Crystal record: Ti4MoSe8 (C2/m)

Ti4MoSe8 was modelled from Ti4MnSe8 (C2/m; itself a constructed crystal) by replacing Mn by Mo.

PBEsol: plane-wave DFT (VASP), gave the structure
PET-OMat-S: machine-learned potential, relaxed for itself
r2SCAN: meta-GGA DFT (VASP), at the PBEsol geometry

Computing times, on virtual CPUs of a shared Intel Xeon server
Method | k-points | One run
PBEsol (VASP) | 6×6×5 | not given
r2SCAN (VASP) | 6×6×5 | not given
HSE06 (VASP) | 3×3×3 | not given
PET-OMat-S | n/a | under 1 s on 1 CPU
PBEsol+DMFT (w2dynamics) | 6×6×6 | 18 min on 16 CPUs
One run is the wall time to compute the 13-atom cell from scratch, at fixed geometry with those k-points, plus any analysis of its bands, orbitals and charges, which differs between methods. DMFT's k-points and times are for primitive cells, which can have fewer atoms, and one run covers its bands and all the iterations of its loop.

The density of states is a broadened average over interpolated bands, and can be 20% or more from the value at the Fermi level itself. The spins were started parallel, and another order may lie lower.

data_Ti4MoSe8
_symmetry_space_group_name_H-M 'C2/m'
_symmetry_Int_Tables_number 12
_cell_length_a 11.867
_cell_length_b 7.08
_cell_length_c 8.473
_cell_angle_alpha 90
_cell_angle_beta 133.85
_cell_angle_gamma 90
loop_
_atom_site_label
_atom_site_fract_x
_atom_site_fract_y
_atom_site_fract_z
Ti1 0 0.2668 0.5
Ti2 0.2544 0 0.0137
Mo1 0 0 0
Se1 0.043 0 0.3373
Se2 0.5481 0 0.3303
Se3 0.2049 0.2565 0.172

At 0 K, PET-OMat-S finds no imaginary vibration in a supercell of 52 atoms.

Property | PBEsol | PET-OMat-S | r2SCAN
Formation energy (eV/atom) | −1.042 | −1.014 | n/a
Spin moment per atom (μB) | 0.10 | n/a | 0.14
Volume per atom (Å³) | 19.74 | 20.86 | n/a
Bulk modulus (GPa) | n/a | 59 | n/a
Density of states within 0.4 eV of E_F (states/eV per atom) | 0.63 | n/a | 0.51

It has no band gap in PBEsol, and the states at the Fermi level are mainly Ti d and Mo d. Dynamical mean-field theory (PBEsol+DMFT in w2dynamics; U = 3.2 eV and J = 0.53 eV on Mo d; U = 3.7 eV and J = 0.57 eV on Ti d; a static U of 3 eV on Se p) describes the paramagnet at 600 K. Such results depend on U and J, and some true Mott insulators stay metals. The paramagnet is a bad metal, in which d electrons of Mo scatter too strongly to form quasiparticles, so it has no mass enhancement. It has unscreened d moments of up to 1.4 μB.